Relaxed structures: R-3m NaInSe2(10-14) on R-3m KErS2(10-14)

1 cell of NaInSe2(10-14) on 1 of KErS2(10-14), with [1-210] along [1-210]; the film is strained by +3.7% and +0.0% in the plane and −0.7% along its normal. The learned potential PET-MAD placed the film on the substrate, for up to three pairs of terminations. DFT then relaxed up to 6 Å on each side of the interface, with the rest of the substrate held and the rest of the film rigid, and the same atoms of each slab alone.

The interface (7 Er, 8 In, 7 K, 8 Na, 14 S and 16 Se atoms), relaxed in r2SCAN+rVV10:
60
Lattice="3.9795 0 0 0 8.597 0 0 0 56" pbc="T T F"
K 0.006 6.032 7.601
S 1.993 8.497 7.597
Er 0 1.643 7.99
S 1.992 3.563 7.955
S 0.001 1.759 10.639
Er 1.989 3.681 10.707
K 1.992 7.913 10.709
S 0 5.531 10.884
S 1.99 3.672 13.489
K 0 1.228 13.675
Er 0 5.527 13.675
S 1.99 7.382 13.861
S 0 5.514 16.402
K 1.99 3.071 16.588
Er 1.99 7.369 16.588
S 0 0.627 16.774
S 1.99 7.356 19.315
Er 0 0.614 19.501
K 0 4.913 19.501
S 1.99 2.469 19.687
S 3.978 0.622 22.226
Er 1.988 2.475 22.429
K 1.987 6.776 22.424
S 3.977 4.332 22.605
S 1.986 2.48 25.178
K 3.978 0.046 25.279
Er 3.976 4.338 25.332
S 1.986 6.192 25.529
Na 1.982 2.012 28.175
Se 3.973 4.307 28.188
In 1.982 6.256 28.235
Se 3.971 8.199 28.358
Se 1.98 6.293 31.014
Na 3.968 3.944 31.095
In 3.97 8.236 31.105
Se 1.98 1.586 31.161
In 1.98 1.614 33.936
Na 1.98 5.914 33.938
Se 3.969 8.274 33.858
Se 3.972 3.553 34.018
Se 1.979 1.66 36.706
In 3.97 3.596 36.784
Na 3.97 7.896 36.786
Se 1.982 5.535 36.866
Na 1.98 1.281 39.634
Se 3.969 3.642 39.554
In 1.98 5.578 39.632
Se 3.972 7.517 39.714
Se 1.979 5.624 42.402
Na 3.97 3.263 42.482
In 3.97 7.56 42.48
Se 1.982 0.902 42.562
In 1.982 0.934 45.347
Se 3.972 2.901 45.267
Se 3.97 7.605 45.26
Na 1.982 5.255 45.391
In 3.974 3.092 47.909
Se 1.98 1.117 48.101
Na 3.977 7.26 48.19
Se 1.986 4.86 48.372

The strained slab of R-3m NaInSe2(10-14) alone (8 In, 8 Na and 16 Se atoms), relaxed in r2SCAN+rVV10:
32
Lattice="3.9795 0 0 0 8.597 0 0 0 33.6" pbc="T T F"
Se 3.965 4.378 6.635
Na 1.979 1.974 6.82
Se 3.965 8.118 6.912
In 1.975 6.142 7.102
Na 3.967 3.967 9.62
Se 1.975 1.625 9.747
Se 1.974 6.329 9.744
In 3.965 8.297 9.662
In 1.974 1.669 12.529
Na 1.975 5.97 12.531
Se 3.963 8.33 12.451
Se 3.966 3.609 12.611
Se 1.973 1.715 15.299
In 3.964 3.651 15.377
Na 3.965 7.952 15.379
Se 1.976 5.591 15.459
Se 3.963 3.697 18.147
Na 1.975 1.337 18.227
In 1.974 5.634 18.225
Se 3.966 7.573 18.306
Se 1.973 5.679 20.995
Na 3.965 3.319 21.075
In 3.964 7.616 21.073
Se 1.976 0.958 21.154
In 1.976 0.99 23.94
Se 3.966 2.957 23.86
Se 3.964 7.66 23.852
Na 1.976 5.311 23.983
In 3.969 3.148 26.502
Se 1.974 1.172 26.694
Na 3.971 7.316 26.783
Se 1.98 4.915 26.965
